Relaxed crystal structures

Tl2NiMnCl6 (P4/mmm), relaxed in r2SCAN+U:
{"group": "P4/mmm", "cell": {"a": 4.94, "c": 9.862}, "sites": [["Tl", "2h", 0.5, 0.5, 0.2601], ["Mn", "1a", 0, 0, 0], ["Ni", "1b", 0, 0, 0.5], ["Cl", "2f", 0, 0.5, 0], ["Cl", "2e", 0, 0.5, 0.5], ["Cl", "2g", 0, 0, 0.26]]}

Rb2MnPdCl6 (P4/mmm), relaxed in r2SCAN+U:
{"group": "P4/mmm", "cell": {"a": 5.013, "c": 10.003}, "sites": [["Rb", "2h", 0.5, 0.5, 0.2575], ["Mn", "1a", 0, 0, 0], ["Pd", "1b", 0, 0, 0.5], ["Cl", "2f", 0, 0.5, 0], ["Cl", "2e", 0, 0.5, 0.5], ["Cl", "2g", 0, 0, 0.2528]]}

Rb2MnPdCl6 (P4/mmm), relaxed in r2SCAN+U:
{"group": "P4/mmm", "cell": {"a": 7.103, "c": 5.009}, "sites": [["Rb", "2e", 0, 0.5, 0.5], ["Mn", "1a", 0, 0, 0], ["Pd", "1c", 0.5, 0.5, 0], ["Cl", "1b", 0, 0, 0.5], ["Cl", "1d", 0.5, 0.5, 0.5], ["Cl", "4j", 0.249, 0.249, 0]]}

Tl2NiMnCl6 (P4/mmm), relaxed in PBE+U:
{"group": "P4/mmm", "cell": {"a": 7.075, "c": 5.021}, "sites": [["Tl", "2e", 0, 0.5, 0.5], ["Mn", "1a", 0, 0, 0], ["Ni", "1c", 0.5, 0.5, 0], ["Cl", "1b", 0, 0, 0.5], ["Cl", "1d", 0.5, 0.5, 0.5], ["Cl", "4j", 0.256, 0.256, 0]]}

TlMnCl3 (Pm-3m), relaxed in PBE+U:
{"group": "Pm-3m", "cell": {"a": 5.104}, "sites": [["Tl", "1b", 0.5, 0.5, 0.5], ["Mn", "1a", 0, 0, 0], ["Cl", "3d", 0.5, 0, 0]]}
